Relaxed structures from a DFT study of Si substituting for Ru at the Σ7 (321)[-111] symmetric tilt grain boundary in CsCl-type RuAl

They can include metastable forms and reference structures, such as a clean host or a free molecule. Learned potentials proposed many of the starting structures, and made any amorphous part.

A periodic cell (Al90Ru89Si), relaxed in r2SCAN with the first 24 atoms held:
180
Lattice="8.6113 -6.4441 0 6.889 6.4441 0 0 0 24.3946" pbc="T T T"
Ru 3.424 -1.049 1.202
Ru 8.591 -1.049 1.202
Ru 13.757 -1.049 1.202
Al 6.037 -1.088 1.291
Al 11.203 -1.088 1.291
Al 7.759 5.356 1.291
Al 5.936 -0.895 22.916
Al 11.103 -0.895 22.916
Al 7.659 5.549 22.916
Ru 3.324 -0.909 22.984
Ru 8.491 -0.909 22.984
Ru 13.658 -0.909 22.984
Al 4.276 -3.051 24.081
Al 9.443 -3.051 24.081
Al 5.999 3.393 24.081
Ru 6.864 -3.088 24.207
Ru 12.03 -3.088 24.207
Ru 8.586 3.356 24.207
Al 7.646 -5.486 24.324
Al 4.201 0.958 24.324
Al 9.368 0.958 24.324
Ru 1.652 1.001 24.379
Ru 6.818 1.001 24.379
Ru 11.985 1.001 24.379
Ru 8.756 -5.14 2.069
Ru 5.316 1.303 2.067
Ru 10.484 1.305 2.07
Al 2.763 1.301 2.168
Al 7.933 1.299 2.176
Al 13.099 1.3 2.18
Ru 5.105 -2.892 2.694
Al 7.692 -2.859 2.749
Ru 10.271 -2.89 2.69
Al 4.245 3.586 2.742
Ru 6.827 3.551 2.691
Al 9.414 3.586 2.747
Ru 1.748 -0.557 3.609
Al 4.342 -0.561 3.621
Ru 6.915 -0.559 3.611
Al 9.509 -0.562 3.622
Ru 12.08 -0.555 3.614
Al 14.677 -0.557 3.62
Ru 3.52 1.764 4.429
Ru 8.694 1.764 4.444
Ru 6.968 -4.677 4.451
Al 9.556 -4.687 4.463
Al 6.112 1.754 4.465
Al 11.283 1.757 4.476
Al 6.031 -2.408 5.146
Al 11.199 -2.406 5.138
Al 7.753 4.038 5.136
Ru 3.466 -2.398 5.162
Ru 8.63 -2.399 5.164
Ru 5.188 4.051 5.151
Al 2.634 -0.093 5.988
Ru 5.217 -0.105 5.992
Al 7.797 -0.103 5.994
Ru 10.382 -0.099 5.997
Al 12.966 -0.096 6
Ru 6.94 6.352 5.993
Al 7.84 -4.23 6.843
Ru 10.403 -4.229 6.814
Al 4.377 2.208 6.78
Ru 6.966 2.206 6.811
Al 9.562 2.212 6.831
Ru 12.132 2.211 6.838
Ru 12.084 -1.953 7.546
Al 6.057 4.512 7.527
Ru 8.648 4.495 7.535
Ru 6.922 -1.963 7.557
Al 4.337 -1.94 7.555
Al 9.499 -1.948 7.553
Al 6.095 0.335 8.37
Al 11.259 0.344 8.384
Al 0.941 0.381 8.369
Ru 3.516 0.368 8.365
Ru 8.686 0.356 8.366
Ru 13.851 0.37 8.379
Ru 5.248 2.661 9.138
Al 11.304 -3.775 9.205
Al 7.888 2.68 9.188
Ru 10.453 2.674 9.243
Al 6.161 -3.765 9.251
Ru 8.732 -3.767 9.272
Al 2.584 -1.493 9.853
Al 7.741 -1.525 9.881
Al 12.921 -1.513 9.859
Ru 6.933 4.98 9.903
Ru 5.176 -1.518 9.968
Ru 10.349 -1.526 9.96
Al 7.868 -5.563 10.73
Ru 7.053 0.834 10.713
Al 4.441 0.866 10.694
Al 9.608 0.87 10.701
Ru 1.879 0.89 10.802
Ru 12.204 0.864 10.776
Al 6.189 3.068 11.337
Al 11.264 3.052 11.8
Al 9.529 -3.376 11.891
Ru 6.93 -3.349 12.023
Ru 8.679 3.106 11.957
Al 11.27 -0.994 12.13
Al 6.08 -0.935 12.138
Ru 3.539 3.021 12.107
Al 7.764 5.494 12.147
Ru 13.811 -1.065 12.165
Ru 3.434 -1.035 12.166
Ru 8.633 -0.986 12.175
Ru 1.708 1.04 13.44
Ru 12.033 1.06 13.387
Ru 6.757 1.212 13.396
Al 7.698 -5.423 13.493
Al 9.397 1.084 13.478
Al 4.21 0.996 13.56
Si 5.504 3.238 13.664
Ru 5.044 -1.278 14.305
Ru 10.214 -1.308 14.3
Al 2.431 -1.278 14.417
Al 7.581 -1.29 14.377
Al 12.73 -1.171 14.432
Ru 6.757 5.094 14.384
Ru 8.645 -3.569 14.89
Ru 10.384 2.897 14.885
Al 6.072 -3.583 14.952
Al 11.213 -3.574 14.978
Al 7.825 2.867 15.029
Ru 8.539 0.584 15.808
Al 11.126 0.582 15.836
Al 0.81 0.582 15.885
Ru 3.398 0.577 15.884
Al 5.983 0.563 15.853
Ru 13.738 0.58 15.863
Al 4.223 -1.763 16.692
Ru 6.809 -1.764 16.657
Al 9.371 -1.754 16.674
Ru 11.975 -1.76 16.687
Al 5.94 4.719 16.738
Ru 8.524 4.667 16.696
Al 7.757 -4.021 17.375
Ru 10.326 -4.031 17.396
Ru 6.889 2.408 17.43
Al 9.496 2.403 17.364
Ru 12.042 2.403 17.388
Al 4.294 2.405 17.454
Ru 8.564 -6.332 18.244
Ru 5.12 0.104 18.213
Al 7.704 0.082 18.215
Ru 10.282 0.093 18.211
Al 12.871 0.102 18.238
Al 2.531 0.095 18.256
Ru 3.381 -2.215 19.065
Al 5.947 -2.208 19.054
Ru 8.543 -2.207 19.057
Al 11.112 -2.217 19.081
Ru 5.102 4.233 19.062
Al 7.674 4.252 19.091
Ru 6.859 -4.487 19.781
Al 9.45 -4.495 19.778
Ru 3.409 1.946 19.81
Al 5.997 1.932 19.788
Ru 8.585 1.945 19.779
Al 11.169 1.933 19.767
Ru 1.672 -0.359 20.621
Ru 6.839 -0.37 20.604
Ru 12.002 -0.365 20.605
Al 4.268 -0.35 20.6
Al 9.432 -0.345 20.598
Al 14.593 -0.349 20.612
Ru 5.046 -2.684 21.473
Al 7.616 -2.697 21.456
Ru 10.212 -2.681 21.482
Al 4.174 3.749 21.458
Al 9.339 3.744 21.454
Ru 6.772 3.755 21.485
Al 2.621 1.508 22.122
Al 7.792 1.496 22.1
Al 12.954 1.499 22.103
Ru 8.628 -4.933 22.185
Ru 5.187 1.508 22.187
Ru 10.351 1.51 22.179

A periodic cell (Al90Ru89Si), relaxed in r2SCAN with the first 24 atoms held:
180
Lattice="8.6113 -6.4441 0 6.889 6.4441 0 0 0 24.3946" pbc="T T T"
Ru 3.424 -1.049 1.202
Ru 8.591 -1.049 1.202
Ru 13.757 -1.049 1.202
Al 6.037 -1.088 1.291
Al 11.203 -1.088 1.291
Al 7.759 5.356 1.291
Al 5.936 -0.895 22.916
Al 11.103 -0.895 22.916
Al 7.659 5.549 22.916
Ru 3.324 -0.909 22.984
Ru 8.491 -0.909 22.984
Ru 13.658 -0.909 22.984
Al 4.276 -3.051 24.081
Al 9.443 -3.051 24.081
Al 5.999 3.393 24.081
Ru 6.864 -3.088 24.207
Ru 12.03 -3.088 24.207
Ru 8.586 3.356 24.207
Al 7.646 -5.486 24.324
Al 4.201 0.958 24.324
Al 9.368 0.958 24.324
Ru 1.652 1.001 24.379
Ru 6.818 1.001 24.379
Ru 11.985 1.001 24.379
Ru 8.751 -5.103 2.071
Ru 5.304 1.351 2.071
Ru 10.467 1.351 2.066
Al 2.757 1.346 2.18
Al 13.084 1.332 2.18
Al 7.919 1.352 2.178
Ru 5.065 -2.846 2.711
Al 7.645 -2.828 2.731
Ru 10.231 -2.847 2.715
Ru 6.785 3.606 2.73
Al 4.214 3.631 2.788
Al 9.377 3.628 2.769
Ru 1.713 -0.499 3.619
Al 4.309 -0.491 3.636
Ru 6.883 -0.49 3.615
Al 9.484 -0.479 3.636
Ru 12.048 -0.502 3.623
Al 14.639 -0.497 3.651
Ru 6.926 -4.607 4.46
Al 9.52 -4.634 4.495
Ru 3.475 1.837 4.47
Al 6.066 1.832 4.494
Ru 8.639 1.843 4.471
Al 11.233 1.817 4.479
Al 5.973 -2.313 5.141
Ru 8.564 -2.331 5.114
Ru 3.407 -2.326 5.174
Al 11.15 -2.322 5.176
Ru 5.126 4.126 5.21
Al 7.697 4.122 5.178
Al 2.578 -0.009 6.017
Ru 5.164 0.005 6.013
Al 7.755 0.002 6.028
Ru 10.332 -0.002 6.03
Al 12.912 -0.011 6.026
Ru 6.884 6.438 6.037
Ru 12.092 2.329 6.817
Al 7.797 -4.127 6.868
Ru 10.357 -4.134 6.87
Al 4.335 2.331 6.893
Ru 6.908 2.301 6.865
Al 9.503 2.294 6.888
Al 9.367 -1.878 7.381
Al 4.264 -1.838 7.527
Ru 6.853 -1.846 7.557
Al 5.984 4.601 7.572
Ru 8.588 4.591 7.576
Ru 11.955 -1.816 7.673
Al 0.874 0.494 8.425
Ru 3.456 0.462 8.412
Al 6.016 0.471 8.391
Ru 13.806 0.496 8.426
Al 11.256 0.572 8.358
Ru 8.701 0.38 8.529
Al 6.128 -3.645 9.222
Al 7.852 2.802 9.247
Al 11.324 -3.701 9.256
Ru 5.247 2.826 9.341
Ru 10.446 2.818 9.305
Ru 8.767 -3.479 9.394
Si 10.039 -1.347 9.747
Al 2.424 -1.363 9.89
Al 7.424 -1.392 9.865
Al 12.857 -1.348 9.883
Ru 4.993 -1.394 9.971
Ru 6.818 5.064 9.966
Al 7.825 -5.408 10.737
Al 4.333 1.031 10.749
Ru 6.916 1.047 10.793
Ru 12.148 1.068 10.828
Al 9.514 1.177 10.822
Ru 1.789 1.07 10.858
Ru 8.779 -0.977 11.83
Al 11.271 -0.956 12.059
Ru 3.484 -0.942 12.101
Al 6.12 -0.933 12.1
Ru 13.775 -0.948 12.102
Al 7.797 5.546 12.123
Ru 6.898 -3.353 12.171
Ru 8.631 3.157 12.18
Ru 3.503 3.064 12.259
Al 6.077 3.107 12.26
Al 11.221 3.111 12.319
Al 9.5 -3.36 12.39
Ru 7.016 0.955 13.407
Ru 12.145 0.962 13.431
Al 7.825 -5.496 13.52
Al 9.55 0.898 13.502
Ru 1.834 0.956 13.472
Al 4.409 0.953 13.529
Ru 10.323 -1.461 14.233
Al 7.753 -1.431 14.227
Al 2.521 -1.432 14.348
Ru 5.149 -1.438 14.251
Ru 6.848 5.002 14.272
Al 12.857 -1.428 14.354
Ru 10.426 2.753 14.928
Al 6.136 -3.677 14.96
Ru 8.699 -3.687 14.953
Al 11.315 -3.682 14.993
Ru 5.282 2.765 14.955
Al 7.866 2.758 14.968
Al 0.876 0.437 15.842
Ru 3.478 0.448 15.838
Al 6.058 0.446 15.813
Ru 8.632 0.443 15.814
Al 11.204 0.432 15.826
Ru 13.797 0.459 15.836
Ru 6.896 -1.846 16.607
Al 9.468 -1.844 16.648
Al 4.299 -1.852 16.655
Ru 12.051 -1.853 16.661
Al 6.015 4.605 16.675
Ru 8.605 4.587 16.656
Al 7.786 -4.117 17.379
Ru 10.36 -4.132 17.383
Al 4.349 2.32 17.377
Ru 6.919 2.312 17.381
Al 9.514 2.312 17.366
Ru 12.082 2.311 17.371
Ru 8.611 -6.421 18.217
Al 2.586 0.019 18.216
Ru 5.172 0.018 18.205
Al 7.751 0.016 18.204
Ru 10.332 0.019 18.209
Al 12.917 0.02 18.216
Ru 3.424 -2.277 19.041
Al 5.998 -2.28 19.023
Ru 8.589 -2.272 19.039
Al 11.157 -2.281 19.049
Al 7.713 4.164 19.05
Ru 5.143 4.168 19.051
Al 9.488 -4.558 19.767
Ru 6.899 -4.549 19.774
Ru 3.457 1.891 19.776
Al 6.045 1.881 19.764
Ru 8.624 1.892 19.771
Al 11.212 1.884 19.761
Ru 1.697 -0.414 20.593
Al 4.289 -0.401 20.593
Ru 6.863 -0.417 20.587
Al 9.454 -0.4 20.597
Ru 12.029 -0.414 20.593
Al 14.621 -0.399 20.598
Al 7.647 -2.724 21.447
Ru 5.078 -2.715 21.469
Ru 10.244 -2.716 21.475
Al 4.2 3.718 21.454
Ru 6.799 3.726 21.477
Al 9.369 3.718 21.45
Al 2.635 1.469 22.094
Al 7.802 1.466 22.091
Al 12.968 1.472 22.093
Ru 8.644 -4.962 22.175
Ru 5.201 1.48 22.174
Ru 10.368 1.482 22.174

A periodic cell (Al90Ru89Si), relaxed in r2SCAN with the first 24 atoms held:
180
Lattice="8.6113 -6.4441 0 6.889 6.4441 0 0 0 24.3946" pbc="T T T"
Ru 3.424 -1.049 1.202
Ru 8.591 -1.049 1.202
Ru 13.757 -1.049 1.202
Al 6.037 -1.088 1.291
Al 11.203 -1.088 1.291
Al 7.759 5.356 1.291
Al 5.936 -0.895 22.916
Al 11.103 -0.895 22.916
Al 7.659 5.549 22.916
Ru 3.324 -0.909 22.984
Ru 8.491 -0.909 22.984
Ru 13.658 -0.909 22.984
Al 4.276 -3.051 24.081
Al 9.443 -3.051 24.081
Al 5.999 3.393 24.081
Ru 6.864 -3.088 24.207
Ru 12.03 -3.088 24.207
Ru 8.586 3.356 24.207
Al 7.646 -5.486 24.324
Al 4.201 0.958 24.324
Al 9.368 0.958 24.324
Ru 1.652 1.001 24.379
Ru 6.818 1.001 24.379
Ru 11.985 1.001 24.379
Ru 8.751 -5.136 2.06
Ru 5.315 1.311 2.072
Ru 10.476 1.316 2.073
Al 2.763 1.307 2.178
Al 7.93 1.306 2.181
Al 13.095 1.313 2.173
Ru 5.098 -2.881 2.704
Ru 10.268 -2.879 2.69
Ru 6.822 3.558 2.699
Al 7.688 -2.851 2.752
Al 4.243 3.592 2.75
Al 9.408 3.591 2.754
Ru 1.744 -0.552 3.611
Al 4.339 -0.549 3.63
Ru 6.908 -0.548 3.615
Al 9.504 -0.54 3.626
Ru 12.076 -0.542 3.602
Al 14.671 -0.549 3.625
Ru 6.956 -4.662 4.443
Al 9.536 -4.682 4.43
Ru 3.518 1.775 4.448
Al 6.109 1.763 4.483
Ru 8.679 1.781 4.456
Al 11.268 1.764 4.479
Al 11.193 -2.383 5.125
Ru 3.462 -2.39 5.168
Al 6.028 -2.39 5.162
Ru 8.629 -2.377 5.162
Ru 5.191 4.052 5.16
Al 7.752 4.054 5.162
Al 2.627 -0.102 5.996
Ru 5.21 -0.082 6.011
Al 7.787 -0.086 6.006
Ru 10.366 -0.084 6.008
Al 12.955 -0.08 5.966
Ru 6.934 6.366 5.999
Ru 10.383 -4.235 6.748
Al 7.837 -4.175 6.819
Al 4.399 2.233 6.845
Ru 6.955 2.226 6.848
Ru 12.121 2.222 6.836
Al 9.549 2.23 6.854
Ru 12.087 -1.919 7.508
Al 6.057 4.52 7.546
Al 4.325 -1.939 7.556
Ru 6.917 -1.933 7.578
Al 9.495 -1.941 7.573
Ru 8.638 4.508 7.576
Ru 13.865 0.434 8.317
Al 0.937 0.387 8.397
Ru 3.51 0.373 8.375
Al 6.078 0.379 8.401
Ru 8.661 0.37 8.389
Al 11.229 0.364 8.39
Al 11.246 -3.784 8.974
Al 6.149 -3.768 9.245
Ru 8.703 -3.769 9.289
Al 7.871 2.694 9.258
Ru 10.438 2.679 9.277
Ru 5.196 2.761 9.392
Al 12.963 -1.303 9.71
Al 2.589 -1.48 9.9
Al 7.76 -1.494 9.9
Ru 10.425 -1.605 10.013
Ru 5.19 -1.548 9.956
Ru 6.937 4.968 9.951
Al 7.814 -5.617 10.714
Al 4.459 0.757 10.656
Al 9.558 0.856 10.707
Ru 6.998 0.902 10.788
Ru 12.16 0.89 10.795
Ru 1.923 1.05 10.851
Si 3.518 3.248 11.278
Al 11.23 3.075 11.888
Ru 6.875 -3.421 12.028
Al 9.397 -3.373 11.98
Al 6.199 3.041 12.015
Ru 8.684 3.117 12.012
Ru 13.569 -1.273 12.117
Al 6.084 -0.986 12.133
Al 7.772 5.515 12.129
Ru 3.46 -0.953 12.189
Ru 8.618 -0.99 12.192
Al 11.126 -0.897 12.212
Ru 1.717 1.039 13.442
Ru 6.879 1.022 13.432
Ru 12.063 1.046 13.422
Al 7.699 -5.498 13.483
Al 4.303 1.029 13.544
Al 9.444 1.076 13.481
Ru 5.024 -1.351 14.302
Ru 6.786 5.09 14.3
Al 2.415 -1.325 14.388
Al 7.559 -1.319 14.383
Ru 10.165 -1.289 14.395
Al 12.754 -1.239 14.438
Ru 8.683 -3.575 14.852
Ru 5.219 2.918 14.893
Ru 10.399 2.868 14.91
Al 6.098 -3.608 14.971
Al 7.814 2.825 14.979
Al 11.239 -3.594 15.069
Ru 3.414 0.54 15.84
Al 5.986 0.546 15.844
Ru 8.586 0.54 15.837
Al 0.824 0.54 15.857
Al 11.173 0.569 15.869
Ru 13.764 0.565 15.85
Al 4.222 -1.768 16.7
Ru 6.814 -1.779 16.668
Al 9.383 -1.793 16.735
Ru 11.989 -1.764 16.694
Al 5.956 4.692 16.7
Ru 8.538 4.659 16.67
Ru 10.315 -4.068 17.416
Al 7.757 -4.041 17.374
Al 4.308 2.395 17.369
Ru 6.87 2.386 17.384
Al 9.474 2.393 17.37
Ru 12.044 2.395 17.397
Ru 8.57 -6.353 18.231
Al 2.544 0.074 18.223
Ru 5.125 0.085 18.222
Al 7.706 0.083 18.221
Ru 10.288 0.088 18.229
Al 12.879 0.091 18.233
Ru 3.375 -2.225 19.063
Al 5.946 -2.22 19.064
Ru 8.539 -2.225 19.074
Al 11.113 -2.223 19.071
Ru 5.1 4.22 19.062
Al 7.669 4.22 19.059
Ru 6.865 -4.499 19.784
Al 9.453 -4.517 19.788
Ru 3.421 1.94 19.778
Al 6.009 1.927 19.77
Ru 8.584 1.942 19.777
Al 11.177 1.93 19.773
Ru 1.673 -0.379 20.603
Al 4.265 -0.358 20.602
Ru 6.839 -0.375 20.603
Al 9.429 -0.355 20.605
Ru 12.004 -0.373 20.606
Al 14.597 -0.358 20.605
Ru 5.05 -2.691 21.48
Al 7.617 -2.706 21.468
Ru 10.217 -2.689 21.481
Al 4.174 3.74 21.458
Al 9.34 3.739 21.46
Ru 6.772 3.753 21.476
Al 2.625 1.494 22.1
Al 7.79 1.493 22.101
Al 12.958 1.493 22.104
Ru 8.633 -4.943 22.186
Ru 5.189 1.503 22.181
Ru 10.354 1.503 22.181

A slab (Al90Ru89Si, net moment 4.5 μB), relaxed in r2SCAN with the first 24 atoms held:
180
Lattice="8.6113 -6.4441 0 6.889 6.4441 0 0 0 36.19" pbc="T T F"
Al 6.046 -1.102 15.931
Al 11.212 -1.102 15.931
Al 7.768 5.342 15.931
Ru 3.434 -1.059 16.024
Ru 8.601 -1.059 16.024
Ru 13.768 -1.059 16.024
Ru 1.659 0.991 17.229
Ru 6.826 0.991 17.229
Ru 11.992 0.991 17.229
Al 7.652 -5.491 17.29
Al 4.207 0.953 17.29
Al 9.374 0.953 17.29
Ru 6.867 -3.093 17.421
Ru 12.033 -3.093 17.421
Ru 8.589 3.351 17.421
Al 4.282 -3.061 17.555
Al 9.449 -3.061 17.555
Al 6.005 3.383 17.555
Ru 3.332 -0.911 18.633
Ru 8.499 -0.911 18.633
Ru 13.665 -0.911 18.633
Al 5.945 -0.894 18.704
Al 11.111 -0.894 18.704
Al 7.667 5.55 18.704
Si 6.545 3.06 5.965
Ru 6.864 0.817 6.433
Al 7.626 -5.629 6.492
Al 4.282 0.733 6.503
Al 9.359 0.826 6.477
Ru 1.655 0.725 6.592
Ru 11.944 0.815 6.584
Ru 6.976 5.01 7.121
Al 2.666 -1.589 7.242
Ru 5.214 -1.5 7.23
Ru 10.404 -1.424 7.223
Al 7.814 -1.494 7.254
Al 12.986 -1.47 7.286
Ru 8.777 -3.794 7.866
Ru 10.539 2.602 7.921
Ru 5.227 2.676 7.926
Al 6.204 -3.747 8.023
Al 11.302 -3.736 8.007
Al 7.907 2.645 8.054
Ru 3.46 0.354 8.811
Al 6.059 0.353 8.811
Ru 8.662 0.357 8.837
Ru 13.811 0.361 8.84
Al 11.228 0.309 8.922
Al 0.889 0.355 8.918
Ru 12.122 -1.954 9.637
Al 4.36 -1.939 9.62
Ru 6.95 -1.933 9.623
Al 9.527 -1.943 9.618
Al 6.087 4.499 9.585
Ru 8.671 4.484 9.607
Al 7.844 -4.218 10.343
Ru 10.41 -4.225 10.39
Al 4.381 2.199 10.372
Ru 6.959 2.207 10.378
Al 9.565 2.209 10.363
Ru 12.138 2.213 10.391
Al 2.623 -0.108 11.205
Ru 5.208 -0.098 11.185
Al 7.79 -0.102 11.213
Ru 10.37 -0.101 11.229
Al 12.956 -0.106 11.225
Ru 6.92 6.338 11.209
Ru 3.467 -2.4 12.017
Al 6.04 -2.393 12.041
Ru 8.634 -2.4 12.018
Ru 5.193 4.044 12.012
Al 7.762 4.042 12.037
Al 11.207 -2.398 12.055
Al 9.545 -4.688 12.738
Al 6.101 1.756 12.734
Al 11.273 1.766 12.743
Ru 6.96 -4.676 12.753
Ru 3.511 1.761 12.755
Ru 8.68 1.764 12.757
Ru 1.739 -0.561 13.598
Al 4.336 -0.568 13.574
Ru 6.904 -0.558 13.599
Al 9.498 -0.572 13.592
Ru 12.073 -0.557 13.605
Al 14.668 -0.569 13.586
Al 7.701 -2.861 14.446
Al 4.257 3.582 14.441
Al 9.424 3.582 14.444
Ru 5.108 -2.891 14.511
Ru 10.276 -2.897 14.516
Ru 6.83 3.548 14.511
Al 2.775 1.294 15.034
Al 7.94 1.297 15.034
Al 13.109 1.301 15.034
Ru 8.768 -5.151 15.144
Ru 5.322 1.294 15.139
Ru 10.49 1.292 15.142
Ru 8.639 -4.948 19.433
Ru 5.194 1.497 19.433
Ru 10.36 1.497 19.433
Al 2.628 1.494 19.51
Al 7.793 1.494 19.508
Al 12.959 1.493 19.509
Ru 10.237 -2.689 20.15
Ru 5.064 -2.686 20.152
Al 7.636 -2.706 20.168
Al 4.194 3.738 20.174
Al 9.36 3.74 20.174
Ru 6.79 3.757 20.151
Ru 1.687 -0.377 21.026
Al 4.281 -0.358 21.03
Ru 6.854 -0.378 21.027
Al 9.449 -0.358 21.026
Ru 12.022 -0.379 21.03
Al 14.616 -0.359 21.031
Ru 6.863 -4.509 21.831
Al 9.45 -4.522 21.841
Ru 3.421 1.936 21.837
Al 6.006 1.926 21.84
Ru 8.585 1.935 21.83
Al 11.171 1.926 21.838
Ru 3.396 -2.214 22.579
Al 5.968 -2.219 22.575
Ru 8.562 -2.217 22.568
Al 11.137 -2.22 22.583
Ru 5.12 4.229 22.58
Al 7.695 4.227 22.585
Ru 8.583 -6.361 23.435
Al 2.551 0.076 23.416
Ru 5.134 0.088 23.432
Al 7.721 0.084 23.41
Ru 10.302 0.087 23.427
Al 12.893 0.082 23.421
Al 7.724 -4.057 24.206
Ru 10.306 -4.068 24.217
Al 4.285 2.398 24.22
Ru 6.864 2.384 24.215
Al 9.449 2.399 24.207
Ru 12.029 2.382 24.21
Al 4.251 -1.771 24.971
Ru 6.837 -1.759 24.975
Al 9.418 -1.768 24.957
Ru 12.01 -1.758 24.988
Al 5.979 4.68 24.992
Ru 8.565 4.683 24.994
Ru 3.429 0.537 25.805
Ru 8.594 0.546 25.796
Ru 13.763 0.533 25.824
Al 6.023 0.563 25.837
Al 11.194 0.553 25.827
Al 0.854 0.543 25.855
Al 6.005 -3.608 26.585
Ru 8.588 -3.607 26.57
Al 11.175 -3.607 26.595
Al 7.72 2.837 26.603
Ru 10.306 2.837 26.584
Ru 5.142 2.854 26.605
Ru 5.136 -1.305 27.327
Al 7.71 -1.324 27.325
Ru 10.288 -1.305 27.312
Al 2.555 -1.313 27.358
Al 12.861 -1.301 27.376
Ru 6.83 5.146 27.419
Al 7.774 -5.415 28.173
Al 4.344 0.998 28.179
Al 9.494 0.995 28.179
Ru 1.753 1.024 28.3
Ru 6.944 0.976 28.285
Ru 12.061 1.009 28.269
Al 4.299 -3.139 28.936
Al 9.444 -3.136 28.913
Al 6.031 3.246 28.923
Ru 6.873 -3.141 28.957
Ru 12.021 -3.137 28.956
Ru 8.6 3.287 28.97
Al 11.069 -0.893 29.608
Al 7.838 5.538 29.621
Ru 3.433 -0.87 29.684
Al 5.944 -0.897 29.658
Ru 8.516 -0.891 29.661
